Relaxed structures: Fm-3m TiC(100) on I41md TaAs(001)

5 cells of TiC(100) on 4 of TaAs(001), with [031] along [010]; the film is strained by +0.5% and +0.5% in the plane and −0.1% along its normal. The learned potential PET-MAD placed the film on the substrate, for up to three pairs of terminations. DFT then relaxed up to 6 Å on each side of the interface, with the rest of the substrate held and the rest of the film rigid, and the same atoms of each slab alone.

The interface (16 As, 30 C, 16 Ta and 30 Ti atoms), relaxed in r2SCAN+rVV10:
92
Lattice="6.8749 0 0 0 6.8749 0 0 0 35.84" pbc="T T F"
As 0.003 1.709 6.594
As 3.441 1.709 6.594
As 0.003 5.146 6.594
As 3.441 5.146 6.594
Ta 1.725 3.426 7.552
Ta 5.163 3.426 7.552
Ta 1.725 6.864 7.552
Ta 5.163 6.864 7.552
As 0.004 3.435 9.557
As 3.442 3.435 9.557
As 0.004 6.873 9.557
As 3.442 6.873 9.557
Ta 1.722 1.717 10.539
Ta 5.16 1.717 10.539
Ta 1.722 5.155 10.539
Ta 5.16 5.155 10.539
As 1.72 3.441 12.48
As 5.157 3.441 12.488
As 1.723 6.869 12.487
As 5.154 6.869 12.48
Ta 0 1.713 13.421
Ta 3.441 1.718 13.453
Ta 3.443 5.155 13.452
Ta 6.87 5.152 13.477
As 5.215 1.674 15.408
As 1.663 1.82 15.385
As 1.762 5.076 15.43
As 5.099 5.222 15.455
Ta 3.31 0.202 16.341
Ta 3.527 3.426 16.448
Ta 6.812 3.413 16.418
Ta 0.125 6.769 16.353
C 1.635 0.102 18.141
C 4.261 1.535 18.335
C 0.194 2.956 18.476
C 3.065 4.213 18.518
C 5.822 5.711 18.524
Ti 2.256 2.157 18.625
Ti 0.985 4.983 18.645
Ti 6.329 0.908 18.679
Ti 3.753 6.235 18.73
Ti 5.074 3.611 18.782
C 6.431 0.849 20.737
C 2.293 2.186 20.715
C 0.951 4.975 20.722
Ti 1.624 0.151 20.818
Ti 4.342 1.515 20.812
Ti 0.251 2.9 20.785
C 5.064 3.579 20.769
Ti 2.985 4.25 20.77
Ti 5.786 5.673 20.793
C 3.678 6.34 20.753
C 1.623 0.147 22.886
Ti 6.435 0.841 22.929
C 4.367 1.525 22.89
Ti 2.306 2.219 22.924
C 0.249 2.904 22.897
Ti 5.06 3.589 22.934
C 2.998 4.27 22.898
Ti 0.94 4.955 22.922
C 5.753 5.655 22.894
Ti 3.688 6.328 22.929
Ti 1.622 0.151 25.062
C 6.437 0.836 25.069
Ti 4.372 1.526 25.062
C 2.312 2.211 25.069
Ti 0.247 2.901 25.062
C 5.062 3.586 25.069
Ti 2.997 4.276 25.062
C 0.937 4.961 25.069
Ti 5.747 5.651 25.062
C 3.687 6.336 25.069
C 1.623 0.149 27.217
Ti 6.435 0.838 27.202
C 4.373 1.524 27.217
Ti 2.31 2.213 27.202
C 0.248 2.899 27.217
Ti 5.06 3.588 27.202
C 2.998 4.274 27.217
Ti 0.935 4.963 27.202
C 5.748 5.649 27.217
Ti 3.685 6.338 27.202
Ti 1.623 0.149 29.286
Ti 4.373 1.524 29.286
Ti 0.248 2.899 29.286
Ti 2.998 4.274 29.286
Ti 5.748 5.649 29.286
C 6.435 0.837 29.384
C 2.31 2.212 29.384
C 5.06 3.587 29.384
C 0.935 4.962 29.384
C 3.685 6.337 29.384

The slab of I41md TaAs(001) alone (16 As and 16 Ta atoms), relaxed in r2SCAN+rVV10:
32
Lattice="6.8749 0 0 0 6.8749 0 0 0 23.04" pbc="T T F"
As 0.003 1.709 6.805
As 3.441 1.709 6.805
As 0.003 5.146 6.805
As 3.441 5.146 6.805
Ta 1.725 3.426 7.763
Ta 5.163 3.426 7.763
Ta 1.725 6.864 7.763
Ta 5.163 6.864 7.763
As 0.004 3.435 9.768
As 3.442 3.435 9.768
As 0.004 6.873 9.768
As 3.442 6.873 9.768
Ta 1.722 1.717 10.75
Ta 5.16 1.717 10.75
Ta 1.722 5.155 10.75
Ta 5.16 5.155 10.75
As 1.722 3.488 12.709
As 5.16 3.485 12.707
As 1.722 6.818 12.714
As 5.16 6.821 12.714
Ta 0.009 1.715 13.572
Ta 3.436 1.715 13.571
Ta 0.003 5.153 13.848
Ta 3.441 5.153 13.848
As 1.723 1.695 15.466
As 5.159 1.718 15.45
As 1.722 5.217 15.98
As 5.16 5.198 15.955
Ta 0.011 3.278 16.372
Ta 3.433 3.281 16.37
Ta 3.461 0.226 16.521
Ta 6.858 0.228 16.521

The strained slab of Fm-3m TiC(100) alone (30 C and 30 Ti atoms), relaxed in r2SCAN+rVV10:
60
Lattice="6.8749 0 0 0 6.8749 0 0 0 24" pbc="T T F"
C 1.617 0.14 6.603
C 4.367 1.515 6.603
C 0.242 2.89 6.603
C 2.992 4.265 6.603
C 5.742 5.64 6.603
Ti 6.429 0.828 6.69
Ti 2.305 2.203 6.69
Ti 5.055 3.578 6.69
Ti 0.93 4.953 6.69
Ti 3.68 6.328 6.69
Ti 1.617 0.141 8.779
C 6.43 0.828 8.761
Ti 4.367 1.516 8.779
C 2.305 2.203 8.761
Ti 0.242 2.891 8.779
C 5.055 3.578 8.761
Ti 2.992 4.266 8.779
C 0.93 4.953 8.761
Ti 5.742 5.641 8.779
C 3.68 6.328 8.761
C 1.617 0.14 10.914
Ti 6.43 0.828 10.926
C 4.367 1.515 10.914
Ti 2.305 2.203 10.926
C 0.242 2.89 10.914
Ti 5.055 3.578 10.926
C 2.992 4.265 10.914
Ti 0.93 4.953 10.926
C 5.742 5.64 10.914
Ti 3.68 6.328 10.926
Ti 1.617 0.141 13.076
C 6.431 0.827 13.083
Ti 4.367 1.516 13.076
C 2.306 2.202 13.083
Ti 0.242 2.891 13.076
C 5.056 3.577 13.083
Ti 2.992 4.266 13.076
C 0.931 4.952 13.083
Ti 5.742 5.641 13.076
C 3.681 6.327 13.083
C 1.617 0.139 15.232
Ti 6.429 0.828 15.217
C 4.367 1.514 15.232
Ti 2.304 2.203 15.217
C 0.242 2.889 15.232
Ti 5.054 3.578 15.217
C 2.992 4.264 15.232
Ti 0.929 4.953 15.217
C 5.742 5.639 15.232
Ti 3.679 6.328 15.217
Ti 1.617 0.139 17.3
Ti 4.367 1.514 17.3
Ti 0.242 2.889 17.3
Ti 2.992 4.264 17.3
Ti 5.742 5.639 17.3
C 6.429 0.828 17.398
C 2.304 2.203 17.398
C 5.054 3.578 17.398
C 0.93 4.953 17.398
C 3.679 6.328 17.398
